Relaxed surfaces of MgY2Se4 (Fd-3m)

Miller indices refer to the conventional cell with roughly a = 11.6 Å. A slab's termination, or an adsorbate's site, needn't be the most stable one. Unless it was free, the lattice is the bulk crystal's, which may come from another functional.

A (100) slab (8 Mg, 32 Se and 16 Y atoms), relaxed in r2SCAN with the first 26 atoms held:
56
Lattice="8.2277 0 0 0 16.4555 0 0 0 26.9358" pbc="T T F"
Se 4.114 0.071 11.963
Y 2.057 2.057 12.013
Y 6.171 2.057 12.013
Se 4.114 4.043 11.963
Se 4.114 8.299 11.963
Y 2.057 10.285 12.013
Y 6.171 10.285 12.013
Se 4.114 12.271 11.963
Se 0 0.071 12.063
Se 0 4.043 12.063
Se 0 8.299 12.063
Se 0 12.271 12.063
Mg 4.114 6.171 13.468
Mg 4.114 14.399 13.468
Y 0 0 14.922
Se 1.986 2.057 14.872
Se 6.242 2.057 14.872
Y 0 4.114 14.922
Y 0 8.228 14.922
Se 1.986 10.285 14.872
Se 6.242 10.285 14.872
Y 0 12.342 14.922
Se 1.986 6.171 14.972
Se 6.242 6.171 14.972
Se 1.986 14.399 14.972
Se 6.242 14.399 14.972
Se 1.971 14.402 8.88
Se 6.255 14.403 8.883
Se 2.205 6.17 8.96
Se 6.03 6.17 8.965
Se 6.084 1.889 9.146
Se 2.143 10.454 9.133
Se 6.086 10.454 9.131
Se 2.138 1.892 9.157
Y 4.118 4.165 9.229
Y 4.117 8.186 9.233
Y 4.114 12.451 9.255
Y 4.113 16.341 9.252
Mg 0 12.486 9.477
Mg 8.226 16.28 9.469
Mg 0.006 6.194 10.387
Mg 4.391 2.043 16.522
Mg 4.128 10.282 16.569
Mg 1.609 2.077 17.71
Y 6.03 6.098 17.688
Y 2.038 6.215 17.703
Y 2.055 14.351 17.7
Y 6.039 14.467 17.69
Se 0.019 0.001 17.785
Se 8.217 4.116 17.796
Se 8.105 7.931 17.771
Se 8.121 12.63 17.761
Se 3.897 0.062 18.044
Se 3.856 4.021 18.038
Se 4.096 8.05 17.982
Se 4.111 12.509 17.979

A (111) slab (8 Mg, 32 Se and 16 Y atoms), relaxed in r2SCAN:
56
Lattice="8.2277 0 0 0 14.2509 0 0 0 28.7359" pbc="T T F"
Y 6.171 3.578 8.114
Se 0.116 11.886 9.24
Se 3.998 11.886 9.24
Se 6.171 1.254 9.339
Se 4.14 4.698 9.333
Se 8.202 4.698 9.333
Se 2.057 8.303 9.268
Se 6.171 8.26 9.417
Se 2.057 1.263 9.507
Mg 6.171 12.853 9.826
Mg 2.057 6.12 10.41
Y 0.04 9.55 10.748
Y 4.074 9.55 10.748
Y 2.057 13.029 10.864
Y 6.171 6.054 11.012
Y 0.069 2.303 11.097
Y 4.045 2.303 11.097
Se 6.171 3.591 12.506
Se 2.057 10.674 12.491
Se 0.023 7.134 12.589
Se 4.09 7.134 12.589
Se 6.171 10.646 12.573
Se 0.051 0.017 12.729
Se 4.063 0.017 12.729
Se 2.057 3.581 12.687
Mg 2.057 5.981 13.748
Mg 6.171 13.007 13.717
Y 6.171 8.423 14.265
Y 2.057 1.078 14.471
Mg 6.171 3.519 14.988
Mg 2.057 10.745 15.019
Se 6.171 5.92 16.049
Se 4.165 9.484 16.007
Se 8.177 9.484 16.007
Se 4.137 2.366 16.147
Se 8.204 2.366 16.147
Se 2.057 5.91 16.229
Se 2.057 13.105 16.163
Se 6.171 13.078 16.244
Y 4.183 7.198 17.639
Y 8.159 7.198 17.639
Y 2.057 3.447 17.723
Y 6.171 10.723 17.872
Y 4.154 14.201 17.988
Y 8.188 14.201 17.988
Mg 6.171 3.381 18.326
Mg 2.057 10.898 18.91
Se 6.171 8.238 19.229
Se 2.057 1.24 19.319
Se 0.026 4.803 19.403
Se 4.088 4.803 19.403
Se 2.057 8.247 19.397
Se 6.171 1.198 19.468
Se 4.229 11.865 19.496
Se 8.112 11.865 19.496
Y 2.057 5.923 20.622

A (100) slab (4 Mg, 16 Se and 8 Y atoms), relaxed in r2SCAN with the first 14 atoms held:
28
Lattice="8.2277 0 0 0 8.2277 0 0 0 25.5314" pbc="T T F"
Mg 2.057 0 10.559
Y 6.171 2.057 12.013
Se 4.185 4.114 11.963
Se 8.157 4.114 11.963
Y 6.171 6.171 12.013
Se 4.185 0 12.063
Se 8.157 0 12.063
Mg 2.057 4.114 13.468
Y 0 0 14.922
Y 4.114 0 14.922
Se 6.171 1.986 14.872
Se 6.171 6.242 14.872
Se 2.057 1.986 14.972
Se 2.057 6.242 14.972
Se 2.057 2.09 8.944
Se 2.057 6.138 8.944
Se 6.171 2.352 8.981
Se 6.171 5.876 8.981
Y 0.2 4.114 9.282
Y 3.914 4.114 9.282
Mg 6.171 0 9.492
Mg 6.171 4.114 16.726
Se 0.133 0 17.66
Se 3.981 0 17.66
Y 2.057 2.085 17.73
Y 2.057 6.143 17.73
Se 0.136 4.114 17.987
Se 3.977 4.114 17.987

A (310) slab (12 Mg, 48 Se and 24 Y atoms), relaxed in r2SCAN with the first 28 atoms held:
84
Lattice="11.6358 0 0 0 18.3978 0 0 0 25.5138" pbc="T T F"
Se 5.868 6.408 11.33
Se 11.586 15.606 11.33
Mg 10.181 1.84 11.393
Y 8.727 6.439 11.393
Mg 7.272 11.039 11.393
Y 8.727 15.638 11.393
Se 11.586 6.471 11.456
Se 5.868 15.67 11.456
Y 5.818 0 12.313
Se 2.959 0.063 12.281
Se 8.777 9.136 12.344
Y 0 9.199 12.313
Se 2.859 9.262 12.281
Se 8.677 18.334 12.344
Se 5.768 2.728 13.169
Y 2.909 2.76 13.233
Mg 4.363 7.359 13.233
Se 0.05 11.927 13.169
Y 2.909 11.959 13.233
Mg 1.454 16.558 13.233
Se 0.05 2.791 13.296
Se 5.768 11.99 13.296
Se 8.777 5.583 14.121
Se 8.677 14.782 14.121
Y 0 5.519 14.153
Se 2.859 5.456 14.184
Se 2.959 14.655 14.184
Y 5.818 14.718 14.153
Se 11.602 5.472 7.555
Se 5.852 14.671 7.555
Se 6.171 4.762 7.736
Se 11.283 13.961 7.736
Y 8.924 4.889 7.957
Y 8.529 14.088 7.957
Se 2.998 7.483 8.52
Se 2.819 16.682 8.52
Se 8.636 7.5 8.714
Se 8.817 16.699 8.714
Y 5.762 7.377 8.794
Mg 11.219 7.671 8.833
Y 0.056 16.576 8.794
Mg 6.235 16.87 8.833
Se 11.627 0.937 9.357
Se 5.826 10.136 9.357
Se 5.637 0.886 9.523
Mg 1.652 5.469 9.474
Se 0.181 10.085 9.523
Mg 4.166 14.668 9.474
Y 2.737 0.8 9.665
Y 3.081 9.998 9.665
Se 2.995 3.549 10.442
Y 5.847 3.638 10.377
Se 8.727 3.74 10.408
Se 2.823 12.747 10.442
Y 11.607 12.837 10.377
Se 8.726 12.939 10.408
Se 0.034 8.246 14.992
Se 5.784 17.445 14.992
Mg 7.319 3.637 15.135
Se 5.843 8.357 15.056
Mg 10.135 12.836 15.135
Se 11.611 17.556 15.056
Y 8.766 8.31 15.338
Y 8.688 17.509 15.338
Y 11.453 1.954 15.887
Y 6.001 11.152 15.887
Se 2.73 1.84 15.993
Se 8.758 1.789 16.043
Se 3.088 11.039 15.993
Se 8.696 10.988 16.043
Mg 2.097 8.727 16.419
Mg 3.721 17.926 16.419
Se 0.115 4.547 16.786
Y 2.886 4.619 16.827
Se 5.703 13.746 16.786
Y 2.932 13.818 16.827
Se 5.648 4.242 16.985
Se 0.17 13.441 16.985
Y 5.874 6.887 17.413
Y 11.58 16.085 17.413
Se 8.355 7.589 17.901
Se 9.098 16.788 17.901
Se 3.142 7.153 18.055
Se 2.675 16.352 18.055

A (311) slab (6 Mg, 24 Se and 12 Y atoms), relaxed in r2SCAN with the first 18 atoms held:
42
Lattice="8.2277 0 0 -4.1139 13.6442 0 0 0 25.825" pbc="T T F"
Se 2.057 1.946 11.189
Se 0.071 8.704 11.158
Se 4.043 8.704 11.158
Se 6.171 1.903 11.279
Mg -2.057 13.024 11.642
Y 0 3.721 12.081
Y 4.114 3.721 12.081
Y 2.057 10.543 12.081
Mg -2.057 8.062 12.519
Se 2.057 5.539 12.882
Se 6.171 5.496 12.973
Se 0.071 12.382 13.003
Se 4.043 12.382 13.003
Y 6.171 0.62 13.835
Se -0.071 2.502 14.667
Se 4.185 2.502 14.667
Se 2.057 9.388 14.697
Se -2.057 9.346 14.787
Se 3.994 1.428 7.416
Se -2.049 8.345 7.503
Se 2.09 8.3 7.857
Y 2.396 3.051 8.676
Mg 6.314 6.199 8.747
Y -0.048 9.928 8.69
Y 4.212 9.952 8.72
Se 0.168 4.817 9.324
Se -2.005 11.84 9.329
Mg 5.173 0.46 9.358
Se 2.054 11.757 9.401
Se 4.137 5.015 9.482
Y 2.05 6.866 10.253
Mg 1.877 6.813 15.294
Mg 2.067 1.304 15.37
Y -0.01 11.287 15.531
Y 6.168 4.453 15.558
Y 4.109 11.17 15.864
Se 2 12.983 16.313
Se 3.981 5.852 16.48
Se -1.994 12.872 16.638
Se -0.253 6.191 16.677
Y 5.711 7.86 17.054
Se 4.401 9.821 18.198
